Relaxed structures: Ia-3 Ho2O3(110) on F-43m InP(110)

2 cells of Ho2O3(110) on 6 of InP(110), with [001] along [1-1-1]; the film is strained by −2.9% and −2.9% in the plane and +2.9% along its normal. The learned potential PET-MAD placed the film on the substrate, for up to three pairs of terminations. DFT then relaxed up to 6 Å on each side of the interface, with the rest of the substrate held and the rest of the film rigid, and the same atoms of each slab alone.

The interface (80 Ho, 66 In, 120 O and 66 P atoms), relaxed in r2SCAN+rVV10:
332
Lattice="8.3241 5.886 0 -8.3241 11.772 0 0 0 56" pbc="T T F"
P -2.083 4.235 7.459
P 2.079 4.235 7.459
P -6.245 10.121 7.459
P -2.083 10.121 7.459
P 2.079 10.121 7.459
P -2.083 16.007 7.459
In -0.003 5.468 8.12
In 4.159 5.468 8.12
In -4.165 11.354 8.12
In -0.003 11.354 8.12
In 4.16 11.354 8.12
In -0.003 17.24 8.12
In 2.084 2.93 9.679
In -2.079 8.816 9.679
In 2.084 8.816 9.679
In 6.246 8.816 9.679
In -2.079 14.702 9.679
In 2.084 14.702 9.679
P 0.002 1.466 9.779
P -4.16 7.352 9.779
P 0.002 7.352 9.779
P 4.164 7.352 9.779
P -4.16 13.238 9.779
P 0.002 13.238 9.779
P -2.08 4.383 11.813
P 2.082 4.383 11.813
P -6.242 10.269 11.813
P -2.08 10.269 11.813
P 2.082 10.269 11.813
P -2.08 16.155 11.813
In 0.002 5.865 11.873
In 4.164 5.865 11.873
In -4.16 11.752 11.873
In 0.002 11.752 11.873
In 4.164 11.752 11.873
In 0.002 17.638 11.873
P 0 1.472 13.919
In -2.081 2.943 13.919
In 2.081 2.943 13.919
P -4.162 7.358 13.919
P 0 7.358 13.919
P 4.162 7.358 13.919
In -6.243 8.829 13.919
In -2.081 8.829 13.919
In 2.081 8.829 13.919
P -4.162 13.244 13.919
P 0 13.244 13.919
In -2.081 14.715 13.919
In 0 0 16
P -2.081 4.415 16
P 2.081 4.415 16
P 6.243 4.414 16
In -4.162 5.886 16
In 0 5.886 16
In 4.162 5.886 16
P -6.243 10.301 16
P -2.081 10.301 16
P 2.081 10.301 16
In -4.162 11.772 16
In 0 11.772 16
P 0 1.472 18.081
In -2.081 2.943 18.081
In 2.081 2.943 18.081
P -4.162 7.358 18.081
P 0 7.358 18.081
P 4.162 7.358 18.081
In -6.243 8.829 18.081
In -2.081 8.829 18.081
In 2.081 8.829 18.081
P -4.162 13.244 18.081
P 0 13.244 18.081
In -2.081 14.715 18.081
In 0 0 20.162
P -2.081 4.415 20.162
P 2.081 4.415 20.162
P 6.243 4.414 20.162
In -4.162 5.886 20.162
In 0 5.886 20.162
In 4.162 5.886 20.162
P -6.243 10.301 20.162
P -2.081 10.301 20.162
P 2.081 10.301 20.162
In -4.162 11.772 20.162
In 0 11.772 20.162
P 0 1.472 22.243
In -2.081 2.943 22.243
In 2.081 2.943 22.243
P -4.162 7.358 22.243
P 0 7.358 22.243
P 4.162 7.358 22.243
In -6.243 8.829 22.243
In -2.081 8.829 22.243
In 2.081 8.829 22.243
P -4.162 13.244 22.243
P 0 13.244 22.243
In -2.081 14.715 22.243
In 4.209 5.738 24.157
P 2.056 10.367 24.249
P -2.111 4.494 24.251
P -6.231 10.296 24.338
In -8.307 11.763 24.282
P 2.079 4.368 24.363
In -0.006 5.899 24.359
In -4.186 5.973 24.397
P -2.099 10.281 24.39
In -4.156 11.802 24.427
In -0.039 11.803 24.369
P -2.018 16.095 24.352
P 4.199 7.479 25.998
In 1.981 8.69 26.125
P 0.002 1.629 26.285
In -2.099 3.096 26.347
In -2.076 14.56 26.434
In 2.202 2.923 26.516
P -0.11 7.3 26.497
In -6.257 8.885 26.474
P -4.197 7.378 26.57
In -2.111 8.915 26.588
P 0.065 13.174 26.562
P -4.132 13.108 26.684
In 4.099 5.689 27.627
In -0.1 17.392 27.863
P 2.159 9.743 28.336
P 6.128 4.427 28.376
In 0.236 11.293 28.356
In -0.097 5.608 28.502
P -6.287 10.426 28.547
In 3.897 11.503 28.468
P -2.217 4.223 28.568
P 2.151 4.454 28.593
P -1.971 10.101 28.87
In -3.936 11.777 29.093
O 3.555 12.549 30.335
O -0.465 5.794 30.685
Ho -4.959 8.888 30.701
O 0.854 11.257 30.652
O -3.093 12.878 30.752
O 0.66 2.248 30.913
Ho 3.42 5.709 30.928
O -0.596 14.166 30.938
Ho -2.605 6.42 31.044
Ho 1.425 9.107 31.02
Ho -2.628 15.08 30.986
O -5.003 11.034 31.087
Ho -6.953 12.059 31.09
O 5.466 5.547 31.246
O 3.119 7.848 31.216
Ho -1.157 3.36 31.252
O 3.589 3.517 31.299
Ho -1.034 12.098 31.251
O -3.078 8.52 31.447
O -3.086 4.455 31.58
Ho 2.173 12.1 32.374
O 0.127 8.324 32.514
O 2.327 14.357 32.519
O 0.185 16.987 32.53
Ho 1.993 3.224 32.611
O 2.253 5.51 32.706
O 6.243 7.968 32.763
Ho 4.263 8.924 32.822
O 2.281 9.993 32.822
O -2.091 11.004 32.826
Ho -4.024 12.014 32.816
Ho 0.136 6.125 32.863
O -6.064 12.859 32.928
Ho 0.115 14.791 32.86
O -0.093 3.959 33.096
Ho 6.458 5.834 33.134
O 0.164 12.566 33.139
O -2.024 15.297 33.141
O -2.001 6.593 33.157
Ho -1.915 8.862 33.207
Ho 1.284 8.858 34.498
Ho -7.041 11.71 34.533
O 3.013 12.361 34.53
O 2.973 3.524 34.63
O 5.284 9.942 34.636
O -4.919 10.904 34.593
O -3.02 12.931 34.615
O 3.342 7.973 34.674
Ho -5.376 8.737 34.727
Ho -1.189 2.942 34.753
Ho 2.931 5.83 34.783
Ho -1.156 11.781 34.774
O 5.091 5.537 34.872
O 0.821 6.729 34.912
O 7.651 6.692 34.922
O -3.242 8.47 34.931
O 0.856 15.469 34.911
Ho -3.131 6.188 35.017
O -0.68 9.663 34.959
Ho -3.157 15.053 35.029
O 0.113 3.781 36.344
O 0.113 12.61 36.344
Ho 4.128 9.116 36.4
O 1.91 9.706 36.434
Ho -4.196 12.059 36.4
O -6.414 12.649 36.434
O -1.674 6.798 36.598
O -1.675 15.627 36.598
Ho 2.2 3.097 36.666
Ho 6.362 6.042 36.667
O 6.074 8.228 36.738
Ho -1.962 8.985 36.667
O -2.25 11.171 36.738
Ho 2.2 11.926 36.666
O 2.491 5.318 36.899
Ho 0.272 5.907 36.934
O -5.833 8.261 36.899
Ho 0.272 14.736 36.934
O 4.286 11.244 36.989
O -4.038 14.187 36.989
Ho -0.804 2.933 38.307
Ho -0.804 11.762 38.307
O 5.091 5.402 38.419
O -3.233 8.345 38.419
O 3.578 8.353 38.433
O -4.746 11.296 38.433
O 7.624 6.549 38.467
O -0.7 9.492 38.467
Ho -2.763 6.21 38.577
Ho 1.462 9.196 38.577
Ho -6.862 12.139 38.577
Ho -2.763 15.039 38.577
O 1.374 2.647 38.722
O -0.907 5.055 38.736
O 1.02 7.058 38.687
O 1.374 11.476 38.722
O -0.907 13.884 38.736
O 1.02 15.887 38.687
Ho 3.121 6.203 38.847
Ho -5.203 9.146 38.847
Ho 6.286 6.229 40.219
Ho -2.038 9.172 40.219
O 4.331 11.178 40.164
O -3.993 14.121 40.164
O -1.852 2.632 40.254
O -1.852 11.461 40.254
O 2.083 5.042 40.419
O 2.083 13.871 40.419
Ho 0.117 6.042 40.488
Ho 4.281 8.983 40.488
Ho -4.043 11.926 40.488
Ho 0.117 14.871 40.488
O -1.849 7.041 40.559
O -1.849 15.87 40.559
O 2.089 9.45 40.72
O -6.235 12.393 40.72
Ho 2.276 2.91 40.755
O 4.23 6.789 40.812
O -4.094 9.732 40.812
Ho 2.276 11.739 40.755
Ho -2.885 5.878 42.128
Ho -2.885 14.707 42.128
O 1.144 7.027 42.24
O 1.144 15.856 42.24
O -0.783 5.022 42.289
O 7.189 6.491 42.253
O -1.135 9.434 42.253
O -0.783 13.851 42.289
Ho -1.224 2.886 42.397
Ho 2.998 5.872 42.398
Ho -5.326 8.815 42.398
Ho -1.224 11.715 42.397
O 0.938 2.589 42.508
O 4.982 9.614 42.543
O 0.938 11.418 42.508
O -3.342 12.557 42.543
O 3.47 3.736 42.556
O 3.47 12.565 42.556
Ho 1.043 9.152 42.669
Ho -7.281 12.095 42.669
O 4.275 6.742 43.996
O -4.049 9.685 43.996
Ho -0.047 6.171 44.078
O -2.259 6.748 44.108
Ho -0.047 15 44.078
O -2.258 15.577 44.108
Ho 2.179 3.094 44.329
Ho 6.372 6.046 44.322
Ho -1.952 8.989 44.322
O 2.486 9.744 44.273
Ho 2.179 11.923 44.329
O -5.838 12.687 44.273
O 1.905 5.285 44.386
O 1.905 14.114 44.386
O -1.653 2.391 44.596
Ho 4.449 8.854 44.578
O -1.653 11.22 44.596
Ho -3.875 11.797 44.578
O 0.139 8.304 44.671
O 0.139 17.133 44.671
Ho 3.326 5.855 45.989
Ho -4.998 8.798 45.989
O 0.931 2.48 46.146
O 3.456 3.608 46.105
O -0.588 5.401 46.144
O 0.931 11.309 46.146
O 3.456 12.437 46.105
O -0.588 14.23 46.144
Ho -2.716 6.227 46.29
Ho 1.379 9.174 46.342
Ho -6.945 12.117 46.342
Ho -2.716 15.056 46.29
O 5.551 5.596 46.381
O 3.25 8.008 46.401
O -2.773 8.539 46.381
O 5.183 9.951 46.429
O -5.074 10.951 46.401
O -3.141 12.894 46.429
Ho -1.054 3.205 46.716
Ho -1.054 12.034 46.716
O 0.102 8.259 47.844
O 0.102 17.088 47.844
Ho 2.079 3.33 47.889
O 2.301 5.593 47.902
O -6.023 8.536 47.902
Ho 2.079 12.159 47.889
Ho 4.22 8.931 48.047
Ho -4.104 11.874 48.047
Ho 0.126 6.01 48.123
Ho 0.126 14.839 48.123
Ho 6.453 5.767 48.321
O 6.099 7.894 48.273
Ho -1.871 8.71 48.321
O 2.505 10.105 48.284
O -2.225 10.837 48.273
O -5.819 13.048 48.284
O -2.107 6.552 48.405
O -2.107 15.381 48.405
O 0.095 3.89 48.461
O 0.096 12.719 48.461

The strained slab of Ia-3 Ho2O3(110) alone (80 Ho and 120 O atoms), relaxed in r2SCAN+rVV10:
200
Lattice="8.3241 5.886 0 -8.3241 11.772 0 0 0 32" pbc="T T F"
O 0.778 2.331 7.227
O 0.778 11.16 7.227
O 3.484 3.713 7.28
O -0.584 5.519 7.27
Ho 3.472 5.865 7.255
Ho -4.852 8.808 7.255
O 3.484 12.542 7.279
O -0.585 14.348 7.27
O 3.132 7.984 7.432
O -5.192 10.927 7.432
Ho -2.673 6.271 7.478
Ho 1.379 9.174 7.522
Ho -6.945 12.117 7.522
Ho -2.673 15.1 7.478
O 5.499 5.612 7.595
O -2.825 8.555 7.595
Ho -1.021 3.393 7.713
O 5.266 10.089 7.652
Ho -1.022 12.222 7.713
O -3.058 13.032 7.653
Ho 2.118 3.277 8.89
Ho 2.117 12.106 8.89
O 2.343 5.584 9.048
O 0.161 8.254 8.96
O -5.981 8.527 9.047
O 0.161 17.083 8.96
O 6.272 7.997 9.222
Ho 4.297 8.949 9.169
O -2.052 10.94 9.222
Ho -4.027 11.892 9.169
Ho 0.132 6.061 9.265
O 2.298 9.961 9.296
O -6.026 12.904 9.296
Ho 0.132 14.89 9.264
O -2.054 6.533 9.543
O -2.054 15.362 9.543
O 0.056 3.879 9.57
Ho 6.441 5.879 9.573
Ho -1.883 8.822 9.573
O 0.055 12.708 9.57
Ho 1.294 8.812 10.941
Ho -7.031 11.755 10.941
O 2.996 3.53 11.002
O 5.279 9.958 11.009
O 2.996 12.359 11.002
O -3.045 12.901 11.009
O 3.37 7.959 11.069
O -4.955 10.901 11.069
Ho -1.183 2.94 11.181
Ho 2.937 5.818 11.193
Ho -5.387 8.761 11.193
Ho -1.183 11.769 11.181
O 5.09 5.527 11.302
O 0.826 6.688 11.335
O -3.234 8.47 11.302
O 0.826 15.517 11.335
Ho -3.152 6.196 11.447
O 7.641 6.692 11.354
O -0.683 9.635 11.354
Ho -3.152 15.025 11.447
O 0.107 3.778 12.762
Ho 4.121 9.113 12.818
Ho -4.203 12.056 12.818
O 0.107 12.607 12.762
O 1.904 9.703 12.852
O -6.42 12.646 12.852
O -1.681 6.795 13.016
O -1.681 15.624 13.016
Ho 2.193 3.094 13.084
Ho 6.355 6.039 13.085
Ho -1.969 8.982 13.085
Ho 2.193 11.923 13.084
O 6.068 8.225 13.156
O -2.256 11.168 13.156
O 2.484 5.315 13.318
O -5.84 8.258 13.318
Ho 0.266 5.904 13.352
O 4.279 11.241 13.407
O -4.045 14.184 13.407
Ho 0.266 14.733 13.352
Ho -0.81 2.929 14.725
Ho -0.81 11.758 14.725
O 5.085 5.399 14.837
O -3.239 8.342 14.837
O 7.617 6.546 14.886
O 3.572 8.35 14.851
O -0.707 9.489 14.886
O -4.752 11.293 14.851
Ho -2.769 6.207 14.996
Ho 1.456 9.193 14.995
Ho -6.869 12.136 14.995
Ho -2.769 15.036 14.996
O 1.367 2.644 15.14
O 1.014 7.055 15.105
O 1.367 11.473 15.14
O 1.014 15.884 15.105
O -0.913 5.052 15.154
O -0.913 13.881 15.154
Ho 3.114 6.2 15.266
Ho -5.21 9.143 15.266
Ho 6.28 6.226 16.637
Ho -2.044 9.169 16.637
O 4.325 11.175 16.582
O -3.999 14.118 16.582
O -1.858 2.629 16.672
O -1.858 11.458 16.672
O 2.077 5.039 16.837
O 2.077 13.868 16.837
Ho 0.111 6.038 16.907
Ho 4.275 8.98 16.906
Ho -4.049 11.923 16.906
Ho 0.111 14.867 16.907
O -1.855 7.038 16.977
O -1.855 15.867 16.977
O 2.082 9.447 17.138
O -6.242 12.39 17.138
Ho 2.27 2.906 17.173
O 4.224 6.786 17.23
O -4.1 9.729 17.23
Ho 2.27 11.735 17.173
Ho -2.892 5.875 18.547
Ho -2.892 14.704 18.547
O -0.789 5.019 18.707
O 7.183 6.488 18.671
O 1.138 7.024 18.658
O -1.141 9.431 18.671
O -0.789 13.848 18.707
O 1.138 15.853 18.658
Ho -1.231 2.883 18.815
Ho 2.992 5.869 18.816
Ho -5.332 8.812 18.816
Ho -1.231 11.712 18.815
O 0.932 2.586 18.926
O 0.932 11.415 18.926
O 3.464 3.733 18.975
O 4.976 9.611 18.961
O -3.348 12.554 18.961
O 3.464 12.562 18.975
Ho 1.037 9.148 19.087
Ho -7.287 12.091 19.087
O 4.269 6.739 20.415
O -4.055 9.682 20.415
Ho -0.053 6.168 20.496
O -2.265 6.745 20.526
Ho -0.053 14.997 20.496
O -2.265 15.574 20.526
Ho 2.173 3.091 20.747
Ho 6.365 6.043 20.74
Ho -1.959 8.986 20.74
O 2.479 9.741 20.691
Ho 2.173 11.92 20.747
O -5.845 12.684 20.691
O 1.898 5.282 20.805
O 1.898 14.111 20.805
O -1.659 2.388 21.014
Ho 4.443 8.851 20.997
O -1.659 11.217 21.014
Ho -3.881 11.794 20.997
O 0.133 8.301 21.089
O 0.133 17.13 21.089
Ho 3.32 5.852 22.407
Ho -5.004 8.795 22.407
O 3.449 3.605 22.523
O 3.449 12.434 22.523
O 0.925 2.477 22.565
O -0.594 5.398 22.562
O 0.925 11.306 22.565
O -0.594 14.227 22.562
Ho -2.722 6.224 22.708
Ho -2.722 15.053 22.708
O 5.544 5.593 22.8
O 3.243 8.005 22.819
O -2.78 8.536 22.8
Ho 1.373 9.171 22.76
O 5.177 9.948 22.847
O -5.081 10.948 22.819
Ho -6.951 12.114 22.76
O -3.147 12.891 22.847
Ho -1.06 3.201 23.134
Ho -1.06 12.031 23.134
Ho 2.073 3.327 24.308
O 2.295 5.59 24.32
O 0.096 8.256 24.262
O -6.029 8.533 24.32
Ho 2.073 12.156 24.308
O 0.096 17.085 24.262
Ho 0.12 6.007 24.541
Ho 4.213 8.928 24.465
Ho -4.111 11.871 24.465
Ho 0.12 14.836 24.541
Ho 6.447 5.763 24.739
O 6.093 7.891 24.691
Ho -1.877 8.707 24.739
O 2.499 10.102 24.702
O -2.232 10.834 24.691
O -5.825 13.045 24.702
O -2.113 6.549 24.823
O -2.113 15.378 24.823
O 0.089 3.887 24.879
O 0.089 12.716 24.879

The interface (80 Ho, 66 In, 120 O and 66 P atoms), relaxed in r2SCAN+rVV10:
332
Lattice="8.3241 5.886 0 -8.3241 11.772 0 0 0 56" pbc="T T F"
P -2.083 4.235 7.545
P 2.079 4.235 7.545
P -6.245 10.121 7.545
P -2.083 10.121 7.545
P 2.079 10.121 7.545
P -2.083 16.007 7.545
In -0.003 5.468 8.206
In 4.159 5.468 8.206
In -4.165 11.354 8.206
In -0.003 11.354 8.206
In 4.16 11.354 8.206
In -0.003 17.24 8.206
In 2.084 2.93 9.765
In -2.079 8.816 9.765
In 2.084 8.816 9.765
In 6.246 8.816 9.765
In -2.079 14.702 9.765
In 2.084 14.702 9.765
P 0.002 1.466 9.865
P -4.16 7.352 9.865
P 0.002 7.352 9.865
P 4.164 7.352 9.865
P -4.16 13.238 9.865
P 0.002 13.238 9.865
P -2.08 4.383 11.899
P 2.082 4.383 11.899
P -6.242 10.269 11.899
P -2.08 10.269 11.899
P 2.082 10.269 11.899
P -2.08 16.155 11.899
In 0.002 5.865 11.959
In 4.164 5.865 11.959
In -4.16 11.752 11.959
In 0.002 11.752 11.959
In 4.164 11.752 11.959
In 0.002 17.638 11.959
P 0 1.472 14.005
In -2.081 2.943 14.005
In 2.081 2.943 14.005
P -4.162 7.358 14.005
P 0 7.358 14.005
P 4.162 7.358 14.005
In -6.243 8.829 14.005
In -2.081 8.829 14.005
In 2.081 8.829 14.005
P -4.162 13.244 14.005
P 0 13.244 14.005
In -2.081 14.715 14.005
In 0 0 16.086
P -2.081 4.415 16.086
P 2.081 4.415 16.086
P 6.243 4.414 16.086
In -4.162 5.886 16.086
In 0 5.886 16.086
In 4.162 5.886 16.086
P -6.243 10.301 16.086
P -2.081 10.301 16.086
P 2.081 10.301 16.086
In -4.162 11.772 16.086
In 0 11.772 16.086
P 0 1.472 18.167
In -2.081 2.943 18.167
In 2.081 2.943 18.167
P -4.162 7.358 18.167
P 0 7.358 18.167
P 4.162 7.358 18.167
In -6.243 8.829 18.167
In -2.081 8.829 18.167
In 2.081 8.829 18.167
P -4.162 13.244 18.167
P 0 13.244 18.167
In -2.081 14.715 18.167
In 0 0 20.248
P -2.081 4.415 20.248
P 2.081 4.415 20.248
P 6.243 4.414 20.248
In -4.162 5.886 20.248
In 0 5.886 20.248
In 4.162 5.886 20.248
P -6.243 10.301 20.248
P -2.081 10.301 20.248
P 2.081 10.301 20.248
In -4.162 11.772 20.248
In 0 11.772 20.248
P 0 1.472 22.329
In -2.081 2.943 22.329
In 2.081 2.943 22.329
P -4.162 7.358 22.329
P 0 7.358 22.329
P 4.162 7.358 22.329
In -6.243 8.829 22.329
In -2.081 8.829 22.329
In 2.081 8.829 22.329
P -4.162 13.244 22.329
P 0 13.244 22.329
In -2.081 14.715 22.329
P 2.149 4.457 24.337
In 0.032 5.88 24.418
In 4.266 5.863 24.367
In 8.268 5.855 24.374
P -6.258 10.327 24.426
P -2.084 10.33 24.365
P 2.039 10.293 24.409
In 4.115 11.741 24.366
P -2.09 4.451 24.451
In -4.158 11.818 24.486
In -0.005 11.817 24.47
P -2.058 16.07 24.473
P 0.035 1.725 26.236
In -2.086 8.74 26.322
In 2.247 2.975 26.374
P 4.197 7.272 26.427
P -4.281 7.449 26.369
P 0.041 7.361 26.515
In 2.199 8.778 26.451
In 1.921 14.786 26.536
In 6.138 8.854 26.552
P -0.006 13.133 26.688
P -4.079 13.186 26.691
In -2.007 14.763 26.738
In 0.039 0.282 28.201
In 3.908 11.848 28.344
In 0.136 5.616 28.384
P 2.178 4.217 28.497
P -2.097 9.952 28.499
In 0.068 11.276 28.53
P 6.344 4.632 28.616
In -4.25 11.34 28.555
P -2.177 4.632 28.683
In 4.175 6.108 28.739
P 2.213 9.942 28.713
P -6.45 10.22 28.731
O -0.021 1.312 30.344
O -2.131 4.174 30.289
O -4.703 6.705 30.362
O 0.133 6.186 30.623
Ho -0.091 8.408 30.657
O 0.035 10.676 30.787
O -2.057 13.019 30.779
Ho 6.094 7.77 30.858
Ho -0.293 16.8 30.896
Ho 2.209 5.205 31.026
O -4.349 11.503 30.999
Ho 2.074 13.988 31.005
O 3.932 4.049 31.13
Ho -2.202 10.915 31.123
Ho 4.075 10.599 31.24
Ho -3.993 13.773 31.227
O 0.161 14.795 31.224
O 4.185 8.492 31.48
O -1.941 8.692 31.54
O 6.329 5.88 31.762
Ho -0.927 4.914 32.324
Ho 0.696 1.878 32.617
O 1.112 4.091 32.571
O 0.802 8.458 32.63
O -5.135 8.975 32.597
Ho -0.951 13.632 32.587
O -7.483 11.412 32.708
O 1.25 12.861 32.748
O -1.371 2.797 32.768
O -2.962 5.627 32.791
O 3.054 6.06 32.81
Ho -3.325 7.784 32.85
Ho 4.892 4.851 32.923
Ho 0.712 10.757 32.879
O -5.461 13.384 32.913
O 2.854 10.427 33.018
Ho -5.337 11.15 33.019
O -2.904 14.478 33.05
O -1.393 11.509 33.086
Ho 2.967 8.168 33.187
O -0.397 5.726 34.392
Ho 1.84 5.143 34.465
O 6.217 5.734 34.528
O -2.149 8.63 34.451
Ho 1.915 14.037 34.493
O -0.277 14.615 34.534
O -3.904 11.668 34.642
Ho -0.057 7.959 34.711
O 4.44 8.748 34.711
Ho -4.219 13.856 34.745
Ho -0.018 16.844 34.742
O -4.46 7.21 34.791
Ho 4.161 10.917 34.751
O 0.283 1.466 34.856
O 3.788 4.263 34.858
Ho 6.396 7.857 34.947
O 0.248 10.147 35.002
O -6.235 10.265 35.017
O 1.997 7.26 35.112
Ho -1.968 10.76 35.05
Ho 5.287 4.867 36.376
Ho -3.037 7.81 36.376
O 1.351 4.402 36.5
O -2.931 5.543 36.536
O 2.861 10.28 36.487
O -5.463 13.223 36.487
O 1.351 13.231 36.5
O -2.931 14.372 36.536
Ho -0.769 5.247 36.644
Ho 3.332 8.147 36.645
Ho -4.992 11.09 36.645
Ho -0.769 14.076 36.644
O -1.21 3.109 36.755
O 5.189 6.99 36.803
O -0.857 7.524 36.79
O -3.135 9.933 36.803
O -1.21 11.938 36.755
O -0.857 16.353 36.79
Ho 0.892 2.255 36.916
Ho 0.892 11.084 36.916
O 2.103 7.227 38.233
O -6.221 10.17 38.233
O 4.242 4.565 38.322
O -4.082 7.508 38.322
Ho 4.059 11.106 38.289
Ho -4.265 14.049 38.289
O -0.145 1.089 38.487
O -0.145 9.918 38.487
Ho 2.052 5.032 38.555
Ho 6.212 7.976 38.556
O 4.248 8.975 38.627
Ho -2.112 10.919 38.556
O -4.077 11.918 38.627
Ho 2.052 13.861 38.555
O -0.138 5.498 38.788
Ho 0.046 7.786 38.823
O -0.138 14.327 38.788
Ho 0.046 16.615 38.823
O 2 2.838 38.878
O 2 11.667 38.878
Ho 3.209 7.809 40.196
Ho -5.115 10.752 40.196
O -1.085 3.074 40.308
O -3.363 5.484 40.322
O -1.085 11.903 40.308
O -3.363 14.313 40.322
O 5.314 6.955 40.356
O -3.011 9.898 40.356
Ho 0.772 1.919 40.466
Ho 4.872 4.817 40.466
Ho -3.452 7.76 40.466
Ho 0.772 10.748 40.466
O 2.752 5.661 40.611
O -1.289 7.464 40.576
O -5.572 8.604 40.611
O 1.241 8.613 40.624
O -7.083 11.556 40.624
O -1.289 16.293 40.576
Ho -1.183 5.199 40.736
Ho -1.183 14.028 40.736
O 2.047 2.773 42.053
Ho 6.061 8.109 42.108
O 3.841 8.697 42.143
Ho -2.263 11.052 42.108
O -4.482 11.64 42.143
O 2.047 11.602 42.053
O 0.257 5.79 42.308
O 0.258 14.619 42.308
O -0.317 1.335 42.447
Ho -0.03 7.977 42.377
O -0.317 10.164 42.447
Ho 4.133 10.918 42.377
Ho -4.191 13.861 42.377
Ho -0.03 16.806 42.377
O 4.424 4.311 42.609
Ho 2.204 4.897 42.643
O -3.9 7.254 42.609
Ho 2.204 13.726 42.643
O -2.105 4.348 42.7
O -2.105 13.177 42.7
Ho 1.146 1.931 44.048
Ho 1.146 10.76 44.048
O -1.306 7.32 44.138
O -1.306 16.149 44.138
O 5.514 7.333 44.158
O 1.237 8.486 44.179
O -2.81 10.276 44.158
O -7.087 11.429 44.179
Ho -0.833 5.179 44.32
Ho 3.398 8.192 44.299
Ho -4.926 11.135 44.299
Ho -0.833 14.008 44.32
O 2.957 6.044 44.433
O -5.367 8.987 44.433
O 1.04 4.057 44.479
O 3.34 10.486 44.492
O 1.04 12.886 44.479
O -4.984 13.429 44.492
Ho 5.037 5.185 44.559
Ho -3.287 8.128 44.559
Ho -0.092 8.133 45.947
Ho -0.092 16.962 45.947
O 0.084 1.598 45.989
O -2.072 4.261 45.955
O 0.084 10.427 45.989
O -2.072 13.09 45.955
O 4.034 4.044 46.227
O -4.29 6.987 46.227
Ho 2.032 5.041 46.346
O 0.055 6.007 46.3
Ho 6.197 7.953 46.256
Ho -2.127 10.896 46.256
Ho 2.032 13.87 46.346
O 0.055 14.837 46.3
O 6.175 5.755 46.548
O 3.958 8.406 46.479
O -2.15 8.698 46.548
O -4.366 11.349 46.479
Ho 4.184 10.728 46.645
Ho -4.14 13.671 46.645
Ho -0.979 4.743 47.849
Ho -0.979 13.572 47.849
O 1.06 3.929 47.901
O 1.06 12.758 47.901
Ho 4.971 4.849 48.035
Ho -3.353 7.792 48.035
O 0.786 8.387 47.974
O -7.538 11.33 47.974
Ho 0.671 1.848 48.096
O 3.191 6.003 48.135
O -5.133 8.946 48.135
Ho 0.671 10.677 48.096
O -1.432 2.597 48.274
O -2.78 5.802 48.344
Ho 2.835 8.122 48.312
O 2.844 10.276 48.298
Ho -5.489 11.065 48.312
O -1.432 11.426 48.274
O -5.48 13.219 48.298
O -2.78 14.631 48.344
